Relaxed surfaces of In3Ga4AsO13 (R-3)

Miller indices refer to the conventional cell with roughly a = 5.2 Å, c = 62.1 Å. A slab's termination, or an adsorbate's site, needn't be the most stable one. Unless it was free, the lattice is the bulk crystal's, which may come from another functional.

A (0001) slab (2 As, 8 Ga, 6 In and 26 O atoms), relaxed in r2SCAN+rVV10 with the first 28 atoms held:
42
Lattice="5.1543 0 0 -2.5772 4.4638 0 0 0 35.1633" pbc="T T F"
O -0.919 1.733 11.628
O 1.536 2.801 11.628
O -0.617 4.393 11.628
In 0 0 12.402
In 0 2.976 13.298
O 3.625 0.12 14.096
O 0.869 1.265 14.096
O 3.238 3.079 14.096
Ga 2.577 1.488 14.977
Ga 0 0 15.436
O 1.712 0.205 16.323
O 4.121 1.381 16.323
O 1.898 2.879 16.323
In 0 2.976 17.194
In 2.577 1.488 17.969
O 0.679 1.585 18.84
O -1.544 3.083 18.84
O 0.865 4.259 18.84
Ga 0 0 19.727
Ga 0 2.976 20.186
O -0.661 1.385 21.067
O 1.708 3.199 21.067
O -1.047 4.343 21.067
In 2.577 1.488 21.865
In 0 0 22.761
O 3.194 0.07 23.536
O 1.041 1.663 23.536
O 3.496 2.731 23.536
O 0 0 7.164
As 0 0 8.755
O 3.541 0.032 9.52
O 0.834 1.382 9.52
O 3.357 3.051 9.52
Ga 0 2.976 10.346
Ga 2.577 1.488 10.661
Ga 0 2.976 24.502
Ga 2.577 1.488 24.817
O -0.779 1.413 25.643
O 1.743 3.082 25.643
O -0.964 4.432 25.643
As 0 0 26.409
O 0 0 27.999

A (0001) slab (4 As, 16 Ga, 12 In and 52 O atoms), relaxed in r2SCAN+rVV10 with the first 44 atoms held:
84
Lattice="5.1543 0 0 -2.5772 4.4638 0 0 0 55.9047" pbc="T T F"
In 0 2.976 17.194
In 2.577 1.488 17.969
O 0.679 1.585 18.84
O -1.544 3.083 18.84
O 0.865 4.259 18.84
Ga 0 0 19.727
Ga 0 2.976 20.186
O -0.661 1.385 21.067
O 1.708 3.199 21.067
O -1.047 4.343 21.067
In 2.577 1.488 21.865
In 0 0 22.761
O 3.194 0.07 23.536
O 1.041 1.663 23.536
O 3.496 2.731 23.536
Ga 0 2.976 24.511
Ga 2.577 1.488 24.81
O -0.784 1.396 25.631
O 1.76 3.087 25.631
O -0.976 4.445 25.631
As 0 0 26.395
O 0 2.976 27.911
O 0 0 27.993
As 0 2.976 29.509
O 0.784 1.58 30.274
O -1.601 2.995 30.274
O 0.817 4.353 30.274
Ga 2.577 1.488 31.094
Ga 0 0 31.394
O 1.658 0.245 32.369
O 4.113 1.313 32.369
O 1.96 2.905 32.369
In 0 2.976 33.144
In 2.577 1.488 34.039
O 0.661 1.591 34.838
O -1.53 3.096 34.838
O 0.869 4.24 34.838
Ga 0 0 35.718
Ga 0 2.976 36.177
O -0.679 1.391 37.064
O 1.712 3.18 37.064
O -1.033 4.356 37.064
In 2.577 1.488 37.935
In 0 0 38.711
O 0 0 7.163
As 0 0 8.754
O 3.54 0.033 9.518
O 0.835 1.382 9.518
O 3.356 3.049 9.518
Ga 0 2.976 10.34
Ga 2.577 1.488 10.661
O -0.914 1.731 11.624
O 1.535 2.807 11.624
O -0.621 4.389 11.624
In 0 0 12.405
In 0 2.976 13.293
O 3.624 0.12 14.096
O 0.869 1.266 14.096
O 3.239 3.078 14.096
Ga 2.577 1.488 14.978
Ga 0 0 15.436
O 1.712 0.205 16.323
O 4.121 1.38 16.323
O 1.898 2.879 16.323
O 3.256 0.097 39.582
O 1.033 1.595 39.582
O 3.442 2.771 39.582
Ga 0 2.976 40.468
Ga 2.577 1.488 40.927
O -0.869 1.71 41.808
O 1.531 2.856 41.808
O -0.662 4.361 41.808
In 0 0 42.612
In 0 2.976 43.499
O 3.62 0.169 44.281
O 0.914 1.245 44.281
O 3.198 3.05 44.281
Ga 2.577 1.488 45.243
Ga 0 0 45.565
O -0.835 1.594 46.387
O 1.614 2.943 46.387
O -0.779 4.39 46.387
As 0 2.976 47.151
O 0 2.976 48.741
